Relaxed structures from a DFT study of an adlayer of NO on Al/Rh-terminated RhAl(110)

They can include metastable forms and reference structures, such as a clean host or a free molecule. Learned potentials proposed many of the starting structures, and made any amorphous part.

A slab (Al32NORh32), relaxed in rev-vdW-DF2 with the first 32 atoms held:
66
Lattice="10.3569 0 0 -3.4523 9.7646 0 0 0 22.5" pbc="T T F"
Rh 0.863 1.221 6
Al 3.452 1.221 6
Rh 6.042 1.221 6
Al 8.631 1.221 6
Al 0 3.662 6
Rh 2.589 3.662 6
Al 5.178 3.662 6
Rh 7.768 3.662 6
Rh -0.863 6.103 6
Al 1.726 6.103 6
Rh 4.315 6.103 6
Al 6.905 6.103 6
Al -1.726 8.544 6
Rh 0.863 8.544 6
Al 3.452 8.544 6
Rh 6.042 8.544 6
Al 0 0 8.114
Rh 2.589 0 8.114
Al 5.178 0 8.114
Rh 7.768 0 8.114
Rh -0.863 2.441 8.114
Al 1.726 2.441 8.114
Rh 4.315 2.441 8.114
Al 6.905 2.441 8.114
Al -1.726 4.882 8.114
Rh 0.863 4.882 8.114
Al 3.452 4.882 8.114
Rh 6.042 4.882 8.114
Rh -2.589 7.324 8.114
Al 0 7.324 8.114
Rh 2.589 7.324 8.114
Al 5.179 7.324 8.114
Rh 0.854 1.225 10.194
Rh 6.013 1.246 10.196
Al 8.617 1.217 10.227
Rh 2.601 3.654 10.228
Rh 7.763 3.664 10.183
Rh -0.85 6.088 10.196
Rh 4.312 6.107 10.194
Al 6.91 6.112 10.231
Al -1.734 8.533 10.229
Rh 0.86 8.548 10.174
Rh 6.039 8.546 10.182
Al 3.455 8.562 10.227
Al 3.447 1.226 10.254
Al 0.006 3.671 10.28
Al 5.181 3.669 10.255
Al 1.729 6.097 10.251
Rh 7.752 0.018 12.237
Rh 9.418 2.42 12.244
Rh 6.076 4.926 12.241
Rh 7.766 7.321 12.243
Rh 2.582 7.388 12.214
Rh -0.87 9.713 12.22
Rh 4.287 2.463 12.314
Rh 0.825 4.981 12.294
Al 5.183 0.026 12.412
Al 1.521 2.297 12.444
Al 6.856 2.441 12.436
Al -1.717 4.892 12.447
Al -0.022 7.336 12.44
Al 3.566 5.021 12.451
Al 5.194 7.376 12.46
Al 6.862 9.721 12.464
N 2.831 3.02 13.569
O 2.492 4.428 13.797

A slab (Al32NORh32), relaxed in rev-vdW-DF2 with the first 32 atoms held:
66
Lattice="10.3569 0 0 -3.4523 9.7646 0 0 0 22.5" pbc="T T F"
Rh 0.863 1.221 6
Al 3.452 1.221 6
Rh 6.042 1.221 6
Al 8.631 1.221 6
Al 0 3.662 6
Rh 2.589 3.662 6
Al 5.178 3.662 6
Rh 7.768 3.662 6
Rh -0.863 6.103 6
Al 1.726 6.103 6
Rh 4.315 6.103 6
Al 6.905 6.103 6
Al -1.726 8.544 6
Rh 0.863 8.544 6
Al 3.452 8.544 6
Rh 6.042 8.544 6
Al 0 0 8.114
Rh 2.589 0 8.114
Al 5.178 0 8.114
Rh 7.768 0 8.114
Rh -0.863 2.441 8.114
Al 1.726 2.441 8.114
Rh 4.315 2.441 8.114
Al 6.905 2.441 8.114
Al -1.726 4.882 8.114
Rh 0.863 4.882 8.114
Al 3.452 4.882 8.114
Rh 6.042 4.882 8.114
Rh -2.589 7.324 8.114
Al 0 7.324 8.114
Rh 2.589 7.324 8.114
Al 5.179 7.324 8.114
Rh 0.852 1.227 10.182
Al 3.437 1.232 10.238
Rh 6.043 1.2 10.224
Al 8.626 1.22 10.245
Rh 2.579 3.67 10.182
Al 5.178 3.658 10.232
Rh 7.771 3.655 10.182
Rh -0.855 6.101 10.182
Al 1.725 6.108 10.245
Rh 4.308 6.1 10.197
Al 6.916 6.095 10.241
Al -1.723 8.545 10.232
Rh 0.883 8.549 10.223
Al 3.456 8.541 10.233
Rh 6.042 8.552 10.196
Al -0.002 3.662 10.25
Rh 2.55 0.005 12.236
Rh 4.296 2.475 12.236
Rh 6.062 4.851 12.244
Rh -2.553 7.314 12.244
Rh 9.478 2.416 12.254
Rh 0.881 4.904 12.254
Rh 2.709 7.337 12.317
Rh 4.344 9.646 12.318
Al 1.715 2.448 12.441
Al 6.901 2.424 12.423
Al -1.713 4.872 12.443
Al 5.294 7.242 12.401
Al 0.015 7.332 12.422
Al 5.02 0.111 12.481
Al 3.462 4.873 12.469
Al -3.441 9.758 12.471
N 2.841 8.982 13.649
O 3.179 8.735 14.804

A slab (Al32NORh32), relaxed in rev-vdW-DF2 with the first 32 atoms held:
66
Lattice="10.3569 0 0 -3.4523 9.7646 0 0 0 22.5" pbc="T T F"
Rh 0.863 1.221 6
Al 3.452 1.221 6
Rh 6.042 1.221 6
Al 8.631 1.221 6
Al 0 3.662 6
Rh 2.589 3.662 6
Al 5.178 3.662 6
Rh 7.768 3.662 6
Rh -0.863 6.103 6
Al 1.726 6.103 6
Rh 4.315 6.103 6
Al 6.905 6.103 6
Al -1.726 8.544 6
Rh 0.863 8.544 6
Al 3.452 8.544 6
Rh 6.042 8.544 6
Al 0 0 8.114
Rh 2.589 0 8.114
Al 5.178 0 8.114
Rh 7.768 0 8.114
Rh -0.863 2.441 8.114
Al 1.726 2.441 8.114
Rh 4.315 2.441 8.114
Al 6.905 2.441 8.114
Al -1.726 4.882 8.114
Rh 0.863 4.882 8.114
Al 3.452 4.882 8.114
Rh 6.042 4.882 8.114
Rh -2.589 7.324 8.114
Al 0 7.324 8.114
Rh 2.589 7.324 8.114
Al 5.179 7.324 8.114
Rh 0.862 1.218 10.182
Al 8.629 1.216 10.24
Rh 5.985 1.259 10.236
Rh 2.644 3.621 10.236
Al 0.001 3.665 10.24
Rh 7.768 3.662 10.182
Rh -0.866 6.103 10.182
Al 1.723 6.1 10.24
Rh 4.316 6.103 10.182
Al 6.907 6.107 10.247
Al -1.73 8.539 10.247
Rh 0.861 8.542 10.182
Al 3.455 8.546 10.24
Rh 6.043 8.542 10.182
Al 3.442 1.205 10.253
Al 5.189 3.676 10.253
Rh 2.589 0 12.249
Rh 7.764 0.003 12.238
Rh -0.863 2.442 12.247
Rh 0.868 4.88 12.238
Rh 6.042 4.882 12.248
Rh 2.59 7.324 12.248
Rh -2.589 7.324 12.258
Al 1.654 2.438 12.389
Al 6.976 2.444 12.39
Al 3.431 4.951 12.39
Al 1.747 9.695 12.39
Al -1.712 4.893 12.456
Al -0.005 7.307 12.456
Al 5.184 7.34 12.456
Al 6.891 9.754 12.456
Rh 4.315 2.441 12.555
N 4.317 2.442 14.357
O 4.317 2.441 15.518

A slab (Al32NORh32), relaxed in rev-vdW-DF2 with the first 32 atoms held:
66
Lattice="10.3569 0 0 -3.4523 9.7646 0 0 0 22.5" pbc="T T F"
Rh 0.863 1.221 6
Al 3.452 1.221 6
Rh 6.042 1.221 6
Al 8.631 1.221 6
Al 0 3.662 6
Rh 2.589 3.662 6
Al 5.178 3.662 6
Rh 7.768 3.662 6
Rh -0.863 6.103 6
Al 1.726 6.103 6
Rh 4.315 6.103 6
Al 6.905 6.103 6
Al -1.726 8.544 6
Rh 0.863 8.544 6
Al 3.452 8.544 6
Rh 6.042 8.544 6
Al 0 0 8.114
Rh 2.589 0 8.114
Al 5.178 0 8.114
Rh 7.768 0 8.114
Rh -0.863 2.441 8.114
Al 1.726 2.441 8.114
Rh 4.315 2.441 8.114
Al 6.905 2.441 8.114
Al -1.726 4.882 8.114
Rh 0.863 4.882 8.114
Al 3.452 4.882 8.114
Rh 6.042 4.882 8.114
Rh -2.589 7.324 8.114
Al 0 7.324 8.114
Rh 2.589 7.324 8.114
Al 5.179 7.324 8.114
Rh 0.882 1.203 10.2
Al 3.452 1.22 10.238
Rh 6.023 1.238 10.201
Al 8.631 1.221 10.234
Rh 2.612 3.65 10.2
Al -0.016 3.673 10.239
Rh 7.756 3.666 10.186
Rh -0.871 6.113 10.186
Al 1.726 6.103 10.234
Rh 4.323 6.093 10.186
Al 3.468 8.533 10.239
Rh 6.054 8.54 10.186
Rh 0.84 8.556 10.201
Al 5.184 3.67 10.257
Al 6.904 6.103 10.257
Al -1.732 8.536 10.257
Rh 7.807 0.001 12.238
Rh 9.455 2.441 12.239
Rh 0.851 4.919 12.239
Rh 2.602 7.286 12.239
Al 1.587 2.539 12.35
Rh 6.027 4.862 12.268
Rh -2.574 7.344 12.268
Al 1.866 9.666 12.349
Rh 2.66 0.1 12.379
Rh 4.244 2.34 12.379
Al -1.727 4.883 12.432
Al 5.18 7.323 12.432
Al 0.026 0.014 12.476
Al 6.879 2.428 12.476
Al 3.448 4.853 12.476
Al 0.004 7.352 12.477
N 3.45 1.222 13.871
O 3.446 1.224 15.063

A slab (Al32N4O4Rh32), relaxed in rev-vdW-DF2 with the first 32 atoms held:
72
Lattice="10.3569 0 0 -3.4523 9.7646 0 0 0 22.5" pbc="T T F"
Rh 0.863 1.221 6
Al 3.452 1.221 6
Rh 6.042 1.221 6
Al 8.631 1.221 6
Al 0 3.662 6
Rh 2.589 3.662 6
Al 5.178 3.662 6
Rh 7.768 3.662 6
Rh -0.863 6.103 6
Al 1.726 6.103 6
Rh 4.315 6.103 6
Al 6.905 6.103 6
Al -1.726 8.544 6
Rh 0.863 8.544 6
Al 3.452 8.544 6
Rh 6.042 8.544 6
Al 0 0 8.114
Rh 2.589 0 8.114
Al 5.178 0 8.114
Rh 7.768 0 8.114
Rh -0.863 2.441 8.114
Al 1.726 2.441 8.114
Rh 4.315 2.441 8.114
Al 6.905 2.441 8.114
Al -1.726 4.882 8.114
Rh 0.863 4.882 8.114
Al 3.452 4.882 8.114
Rh 6.042 4.882 8.114
Rh -2.589 7.324 8.114
Al 0 7.324 8.114
Rh 2.589 7.324 8.114
Al 5.179 7.324 8.114
Rh 0.867 1.223 10.204
Al 3.449 1.206 10.234
Al 8.635 1.225 10.231
Rh 6.004 1.259 10.223
Rh 2.642 3.617 10.227
Al 0.007 3.668 10.238
Rh -0.913 6.127 10.234
Al 1.732 6.103 10.202
Rh 4.328 6.091 10.163
Al 6.903 6.087 10.245
Rh 0.853 8.543 10.171
Al 3.44 8.528 10.194
Rh 6.097 8.506 10.207
Al 5.195 3.68 10.252
Rh 7.778 3.658 10.257
Al -1.701 8.564 10.257
Rh 0.921 4.926 12.212
Rh 2.581 7.312 12.22
Rh 4.278 9.7 12.164
Rh -0.761 2.371 12.27
Rh 6.024 4.942 12.298
Rh -0.72 9.746 12.266
Al 6.976 2.33 12.439
Al 1.758 2.571 12.419
Al 3.464 4.969 12.398
Al 0.079 7.325 12.396
Al 5.073 7.301 12.382
Al 6.8 9.625 12.354
Al 1.771 9.675 12.399
Rh 4.386 2.475 12.462
Al -1.557 4.834 12.454
Rh -2.589 7.339 12.477
N 0.224 1.204 13.598
N 7.368 4.372 13.646
O 1.686 1.359 13.771
O 7.408 3.041 14.066
N 4.418 2.503 14.288
N -2.56 7.381 14.293
O 4.674 2.703 15.398
O -2.532 7.432 15.449

A slab (Al32N4O4Rh32), relaxed in rev-vdW-DF2 with the first 32 atoms held:
72
Lattice="10.3569 0 0 -3.4523 9.7646 0 0 0 22.5" pbc="T T F"
Rh 0.863 1.221 6
Al 3.452 1.221 6
Rh 6.042 1.221 6
Al 8.631 1.221 6
Al 0 3.662 6
Rh 2.589 3.662 6
Al 5.178 3.662 6
Rh 7.768 3.662 6
Rh -0.863 6.103 6
Al 1.726 6.103 6
Rh 4.315 6.103 6
Al 6.905 6.103 6
Al -1.726 8.544 6
Rh 0.863 8.544 6
Al 3.452 8.544 6
Rh 6.042 8.544 6
Al 0 0 8.114
Rh 2.589 0 8.114
Al 5.178 0 8.114
Rh 7.768 0 8.114
Rh -0.863 2.441 8.114
Al 1.726 2.441 8.114
Rh 4.315 2.441 8.114
Al 6.905 2.441 8.114
Al -1.726 4.882 8.114
Rh 0.863 4.882 8.114
Al 3.452 4.882 8.114
Rh 6.042 4.882 8.114
Rh -2.589 7.324 8.114
Al 0 7.324 8.114
Rh 2.589 7.324 8.114
Al 5.179 7.324 8.114
Rh 0.857 1.242 10.174
Al 3.454 1.228 10.234
Rh 6.068 1.202 10.245
Al 8.622 1.232 10.215
Rh 2.607 3.654 10.219
Al 5.176 3.652 10.25
Rh 7.75 3.67 10.22
Rh -0.9 6.124 10.248
Al 1.732 6.094 10.211
Rh 4.326 6.08 10.177
Al 6.902 6.093 10.24
Al -1.726 8.55 10.214
Rh 0.862 8.542 10.155
Al 3.452 8.543 10.215
Rh 6.043 8.546 10.247
Al 0.004 3.673 10.283
Rh 9.476 2.329 12.247
Rh 2.591 7.362 12.188
Rh -0.864 9.719 12.201
Al 0.047 0.037 12.322
Rh 4.289 2.411 12.314
Rh 6.059 4.917 12.296
Rh 0.889 5.003 12.268
Al 5.111 7.275 12.3
Al 1.551 2.337 12.438
Al 6.773 2.41 12.396
Al -1.53 4.921 12.429
Al 3.563 4.966 12.419
Al 0.047 7.364 12.387
Al 1.667 9.735 12.363
Rh 7.713 7.394 12.491
Rh 4.318 9.683 12.486
N 2.855 3.003 13.592
N 7.489 4.337 13.605
O 7.795 2.906 13.808
O 2.545 4.419 13.822
N 7.63 7.287 14.301
N 4.343 9.75 14.307
O 4.296 9.522 15.445
O 7.54 7.344 15.456

A slab (Al32N4O4Rh32), relaxed in rev-vdW-DF2 with the first 32 atoms held:
72
Lattice="10.3569 0 0 -3.4523 9.7646 0 0 0 22.5" pbc="T T F"
Rh 0.863 1.221 6
Al 3.452 1.221 6
Rh 6.042 1.221 6
Al 8.631 1.221 6
Al 0 3.662 6
Rh 2.589 3.662 6
Al 5.178 3.662 6
Rh 7.768 3.662 6
Rh -0.863 6.103 6
Al 1.726 6.103 6
Rh 4.315 6.103 6
Al 6.905 6.103 6
Al -1.726 8.544 6
Rh 0.863 8.544 6
Al 3.452 8.544 6
Rh 6.042 8.544 6
Al 0 0 8.114
Rh 2.589 0 8.114
Al 5.178 0 8.114
Rh 7.768 0 8.114
Rh -0.863 2.441 8.114
Al 1.726 2.441 8.114
Rh 4.315 2.441 8.114
Al 6.905 2.441 8.114
Al -1.726 4.882 8.114
Rh 0.863 4.882 8.114
Al 3.452 4.882 8.114
Rh 6.042 4.882 8.114
Rh -2.589 7.324 8.114
Al 0 7.324 8.114
Rh 2.589 7.324 8.114
Al 5.179 7.324 8.114
Rh 0.871 1.236 10.179
Al 3.458 1.217 10.219
Rh 6.095 1.184 10.242
Al 8.639 1.234 10.23
Al -0.008 3.65 10.236
Rh 2.592 3.662 10.156
Al 5.178 3.67 10.223
Rh 7.753 3.669 10.22
Rh -0.918 6.132 10.237
Al 1.729 6.102 10.223
Rh 4.308 6.089 10.18
Al 6.888 6.093 10.248
Rh 0.877 8.536 10.226
Al 3.453 8.518 10.243
Rh 6.048 8.547 10.253
Al -1.71 8.573 10.256
Rh 4.296 2.466 12.195
Rh 0.908 4.851 12.201
Al 0.083 0.075 12.335
Rh 2.564 0.103 12.269
Rh 9.523 2.347 12.263
Rh 6.036 4.9 12.299
Al 5.088 7.232 12.302
Rh 2.589 7.284 12.297
Al 5.188 0.068 12.378
Al 6.801 2.437 12.394
Al 1.716 2.475 12.431
Al -1.56 4.878 12.396
Al 3.478 4.866 12.404
Al -0.085 7.25 12.362
Rh 7.697 7.403 12.493
Rh 4.359 9.696 12.48
N 7.491 4.362 13.634
N 1.154 7.833 13.637
O 7.844 2.914 13.793
O 0.893 9.244 13.877
N 7.692 7.363 14.31
N 4.244 9.671 14.296
O 4.087 9.497 15.43
O 7.689 7.444 15.466

A slab (Al32N6O6Rh32), relaxed in rev-vdW-DF2 with the first 32 atoms held:
76
Lattice="10.3569 0 0 -3.4523 9.7646 0 0 0 22.5" pbc="T T F"
Rh 0.863 1.221 6
Al 3.452 1.221 6
Rh 6.042 1.221 6
Al 8.631 1.221 6
Al 0 3.662 6
Rh 2.589 3.662 6
Al 5.178 3.662 6
Rh 7.768 3.662 6
Rh -0.863 6.103 6
Al 1.726 6.103 6
Rh 4.315 6.103 6
Al 6.905 6.103 6
Al -1.726 8.544 6
Rh 0.863 8.544 6
Al 3.452 8.544 6
Rh 6.042 8.544 6
Al 0 0 8.114
Rh 2.589 0 8.114
Al 5.178 0 8.114
Rh 7.768 0 8.114
Rh -0.863 2.441 8.114
Al 1.726 2.441 8.114
Rh 4.315 2.441 8.114
Al 6.905 2.441 8.114
Al -1.726 4.882 8.114
Rh 0.863 4.882 8.114
Al 3.452 4.882 8.114
Rh 6.042 4.882 8.114
Rh -2.589 7.324 8.114
Al 0 7.324 8.114
Rh 2.589 7.324 8.114
Al 5.179 7.324 8.114
Rh 0.863 1.221 10.146
Al 3.456 1.215 10.214
Al 8.627 1.226 10.214
Al -0.01 3.645 10.232
Rh 2.578 3.654 10.247
Al 5.176 3.677 10.243
Rh 7.756 3.67 10.208
Al 1.731 6.1 10.237
Rh 4.315 6.103 10.163
Al 6.899 6.106 10.236
Rh 0.875 8.536 10.208
Al 3.454 8.529 10.243
Al -1.716 8.561 10.232
Rh 6.052 8.551 10.247
Rh 6.042 1.22 10.28
Rh -0.863 6.103 10.277
Rh 2.552 0.102 12.233
Rh -0.826 2.339 12.233
Al 0.058 0.05 12.313
Al 1.668 2.391 12.313
Al 6.886 2.453 12.33
Al -1.637 4.871 12.329
Al 3.53 4.942 12.305
Rh 6.041 4.938 12.288
Al -0.088 7.335 12.328
Rh 2.591 7.268 12.288
Al 5.101 7.264 12.306
Al 1.745 9.753 12.33
Rh 4.319 2.53 12.47
Rh 0.926 4.831 12.493
Rh 7.705 7.374 12.493
Rh 4.311 9.676 12.47
N 7.491 4.372 13.653
N 1.14 7.833 13.653
O 7.748 2.93 13.841
O 0.882 9.276 13.84
N 4.444 2.474 14.302
N 0.871 4.844 14.31
N -2.586 7.361 14.31
N 4.184 9.735 14.301
O 4.781 2.712 15.387
O 3.846 9.502 15.387
O 0.828 4.87 15.468
O -2.529 7.328 15.467

A slab (Al32N6O6Rh32), relaxed in rev-vdW-DF2 with the first 32 atoms held:
76
Lattice="10.3569 0 0 -3.4523 9.7646 0 0 0 22.5" pbc="T T F"
Rh 0.863 1.221 6
Al 3.452 1.221 6
Rh 6.042 1.221 6
Al 8.631 1.221 6
Al 0 3.662 6
Rh 2.589 3.662 6
Al 5.178 3.662 6
Rh 7.768 3.662 6
Rh -0.863 6.103 6
Al 1.726 6.103 6
Rh 4.315 6.103 6
Al 6.905 6.103 6
Al -1.726 8.544 6
Rh 0.863 8.544 6
Al 3.452 8.544 6
Rh 6.042 8.544 6
Al 0 0 8.114
Rh 2.589 0 8.114
Al 5.178 0 8.114
Rh 7.768 0 8.114
Rh -0.863 2.441 8.114
Al 1.726 2.441 8.114
Rh 4.315 2.441 8.114
Al 6.905 2.441 8.114
Al -1.726 4.882 8.114
Rh 0.863 4.882 8.114
Al 3.452 4.882 8.114
Rh 6.042 4.882 8.114
Rh -2.589 7.324 8.114
Al 0 7.324 8.114
Rh 2.589 7.324 8.114
Al 5.179 7.324 8.114
Rh 0.869 1.231 10.224
Al 3.452 1.209 10.236
Rh 6.042 1.222 10.235
Al 8.642 1.242 10.24
Rh 2.635 3.622 10.231
Al -0.005 3.656 10.226
Al 5.195 3.675 10.235
Rh 7.769 3.67 10.214
Rh -0.918 6.136 10.2
Al 1.725 6.101 10.201
Rh 4.314 6.086 10.209
Rh 0.86 8.538 10.167
Al 3.434 8.519 10.243
Al -1.711 8.563 10.23
Rh 6.034 8.557 10.236
Al 6.887 6.09 10.251
Rh 0.845 4.922 12.179
Al 0.006 0.006 12.319
Rh 2.638 0.013 12.282
Al 6.817 2.443 12.311
Rh 9.424 2.474 12.286
Rh 5.982 4.944 12.281
Rh 2.474 7.3 12.262
Al 5.15 7.41 12.305
Al 1.685 9.656 12.313
Al 1.653 2.58 12.432
Al 3.404 4.84 12.373
Al -1.635 4.924 12.38
Rh -2.537 7.414 12.396
Al 0.012 7.359 12.375
Rh 4.245 9.725 12.42
Rh 4.338 2.382 12.472
N 1.655 1.133 13.655
N 7.993 3.002 13.662
N 5.021 6.155 13.683
O 7.668 4.442 13.774
O 3.553 5.979 13.789
O 0.245 0.877 13.88
N 7.653 7.357 14.242
N 7.814 0.011 14.255
N 4.369 2.501 14.289
O -2.557 7.744 15.324
O 4.358 2.516 15.443
O 4.321 9.491 15.375

A slab (Al32N6O6Rh32), relaxed in rev-vdW-DF2 with the first 32 atoms held:
76
Lattice="10.3569 0 0 -3.4523 9.7646 0 0 0 22.5" pbc="T T F"
Rh 0.863 1.221 6
Al 3.452 1.221 6
Rh 6.042 1.221 6
Al 8.631 1.221 6
Al 0 3.662 6
Rh 2.589 3.662 6
Al 5.178 3.662 6
Rh 7.768 3.662 6
Rh -0.863 6.103 6
Al 1.726 6.103 6
Rh 4.315 6.103 6
Al 6.905 6.103 6
Al -1.726 8.544 6
Rh 0.863 8.544 6
Al 3.452 8.544 6
Rh 6.042 8.544 6
Al 0 0 8.114
Rh 2.589 0 8.114
Al 5.178 0 8.114
Rh 7.768 0 8.114
Rh -0.863 2.441 8.114
Al 1.726 2.441 8.114
Rh 4.315 2.441 8.114
Al 6.905 2.441 8.114
Al -1.726 4.882 8.114
Rh 0.863 4.882 8.114
Al 3.452 4.882 8.114
Rh 6.042 4.882 8.114
Rh -2.589 7.324 8.114
Al 0 7.324 8.114
Rh 2.589 7.324 8.114
Al 5.179 7.324 8.114
Rh 0.859 1.224 10.155
Al 3.457 1.218 10.214
Al 8.636 1.222 10.227
Al 0.004 3.648 10.23
Al 5.189 3.675 10.243
Rh 7.779 3.655 10.208
Al 1.732 6.105 10.227
Rh 4.311 6.106 10.155
Al 6.909 6.101 10.214
Rh 0.874 8.537 10.208
Al 3.456 8.53 10.23
Al -1.716 8.558 10.243
Rh 6.046 1.212 10.282
Rh 2.592 3.661 10.251
Rh -0.859 6.094 10.282
Rh 6.044 8.543 10.252
Rh 2.56 0.115 12.235
Rh 6.012 4.998 12.236
Al 0.068 0.068 12.308
Al 1.653 2.395 12.313
Rh 9.499 2.402 12.27
Al 6.824 2.456 12.332
Al -1.702 4.87 12.33
Al 3.52 4.95 12.308
Al -0.082 7.338 12.332
Rh 2.595 7.284 12.27
Al 5.105 7.278 12.313
Al 1.751 9.752 12.332
Rh 4.297 2.523 12.494
Rh 0.91 4.821 12.485
Rh -2.608 7.405 12.493
Rh 4.363 9.704 12.487
N 8.053 2.952 13.657
N 1.148 7.832 13.655
O 7.782 4.398 13.837
O 0.876 9.277 13.838
N 4.411 2.507 14.316
N 0.817 4.843 14.301
N -2.486 7.398 14.316
N 4.273 9.726 14.303
O 4.689 2.662 15.433
O 0.698 4.725 15.448
O -2.198 7.562 15.429
O 4.156 9.611 15.45

A slab (Al32N6O6Rh32), relaxed in rev-vdW-DF2 with the first 32 atoms held:
76
Lattice="10.3569 0 0 -3.4523 9.7646 0 0 0 22.5" pbc="T T F"
Rh 0.863 1.221 6
Al 3.452 1.221 6
Rh 6.042 1.221 6
Al 8.631 1.221 6
Al 0 3.662 6
Rh 2.589 3.662 6
Al 5.178 3.662 6
Rh 7.768 3.662 6
Rh -0.863 6.103 6
Al 1.726 6.103 6
Rh 4.315 6.103 6
Al 6.905 6.103 6
Al -1.726 8.544 6
Rh 0.863 8.544 6
Al 3.452 8.544 6
Rh 6.042 8.544 6
Al 0 0 8.114
Rh 2.589 0 8.114
Al 5.178 0 8.114
Rh 7.768 0 8.114
Rh -0.863 2.441 8.114
Al 1.726 2.441 8.114
Rh 4.315 2.441 8.114
Al 6.905 2.441 8.114
Al -1.726 4.882 8.114
Rh 0.863 4.882 8.114
Al 3.452 4.882 8.114
Rh 6.042 4.882 8.114
Rh -2.589 7.324 8.114
Al 0 7.324 8.114
Rh 2.589 7.324 8.114
Al 5.179 7.324 8.114
Rh 0.872 1.226 10.216
Al 3.45 1.206 10.234
Rh 6.052 1.217 10.241
Al 8.646 1.242 10.235
Rh 2.639 3.62 10.198
Al -0.005 3.656 10.226
Al 5.191 3.683 10.232
Rh 7.772 3.672 10.226
Rh -0.92 6.133 10.229
Al 1.727 6.102 10.208
Rh 4.307 6.097 10.165
Al 6.89 6.099 10.242
Rh 0.853 8.537 10.215
Al 3.443 8.518 10.23
Rh 6.046 8.547 10.232
Al -1.707 8.573 10.259
Rh 0.898 4.881 12.18
Rh 2.657 0.065 12.293
Rh -0.82 2.383 12.286
Al 6.904 2.45 12.318
Rh 6.022 4.937 12.29
Rh 2.574 7.269 12.284
Al 5.077 7.253 12.303
Al 6.918 9.68 12.303
Al 1.782 9.75 12.299
Rh 4.381 2.519 12.409
Al 1.723 2.572 12.383
Al -1.584 4.855 12.43
Al 3.463 4.927 12.363
Al -0.079 7.238 12.376
Rh 4.285 9.698 12.413
Rh 7.69 7.332 12.475
N 0.151 1.201 13.658
O 1.627 1.375 13.747
N 7.412 4.392 13.662
N 1.155 7.813 13.675
O 0.866 9.258 13.777
O 7.641 2.974 13.878
N 7.723 0.051 14.247
N 4.421 2.409 14.251
N -2.565 7.402 14.292
O 4.746 2.656 15.335
O -2.552 7.333 15.446
O 3.99 9.682 15.361

A slab (Al32N8O8Rh32), relaxed in rev-vdW-DF2 with the first 32 atoms held:
80
Lattice="10.3569 0 0 -3.4523 9.7646 0 0 0 22.5" pbc="T T F"
Rh 0.863 1.221 6
Al 3.452 1.221 6
Rh 6.042 1.221 6
Al 8.631 1.221 6
Al 0 3.662 6
Rh 2.589 3.662 6
Al 5.178 3.662 6
Rh 7.768 3.662 6
Rh -0.863 6.103 6
Al 1.726 6.103 6
Rh 4.315 6.103 6
Al 6.905 6.103 6
Al -1.726 8.544 6
Rh 0.863 8.544 6
Al 3.452 8.544 6
Rh 6.042 8.544 6
Al 0 0 8.114
Rh 2.589 0 8.114
Al 5.178 0 8.114
Rh 7.768 0 8.114
Rh -0.863 2.441 8.114
Al 1.726 2.441 8.114
Rh 4.315 2.441 8.114
Al 6.905 2.441 8.114
Al -1.726 4.882 8.114
Rh 0.863 4.882 8.114
Al 3.452 4.882 8.114
Rh 6.042 4.882 8.114
Rh -2.589 7.324 8.114
Al 0 7.324 8.114
Rh 2.589 7.324 8.114
Al 5.179 7.324 8.114
Rh 0.864 1.217 10.201
Al 3.444 1.21 10.223
Rh 6.039 1.219 10.24
Al 8.638 1.232 10.223
Al -0.007 3.641 10.23
Rh 2.59 3.665 10.24
Al 5.196 3.675 10.23
Rh 7.771 3.662 10.202
Rh -0.866 6.101 10.24
Al 1.734 6.114 10.223
Rh 4.317 6.099 10.201
Al 6.897 6.092 10.223
Rh 0.867 8.544 10.202
Al 3.446 8.523 10.23
Rh 6.042 8.547 10.24
Al -1.709 8.557 10.23
Rh 2.584 0.076 12.263
Rh 9.42 2.421 12.263
Al 1.682 2.513 12.329
Al 6.822 2.459 12.329
Al -1.702 4.861 12.316
Al 3.481 4.866 12.316
Rh 6.036 4.958 12.263
Al -0.082 7.341 12.329
Rh 2.516 7.303 12.263
Al 5.134 7.395 12.329
Al -3.423 9.749 12.315
Al 1.751 9.743 12.315
Rh 4.342 2.495 12.41
Rh 0.821 4.839 12.409
Rh -2.563 7.378 12.409
Rh 4.274 9.722 12.409
N 1.615 1.234 13.702
N 8.006 2.948 13.702
N 5.067 6.116 13.702
N 1.101 7.83 13.702
O 0.155 1.017 13.795
O 7.725 4.397 13.795
O 3.607 5.9 13.795
O 0.82 9.279 13.795
N 4.318 2.489 14.254
N 0.817 4.863 14.254
N -2.585 7.374 14.253
N 4.27 9.744 14.254
O 0.617 4.56 15.349
O -2.367 7.661 15.35
O 4.073 9.443 15.35
O 4.536 2.774 15.35
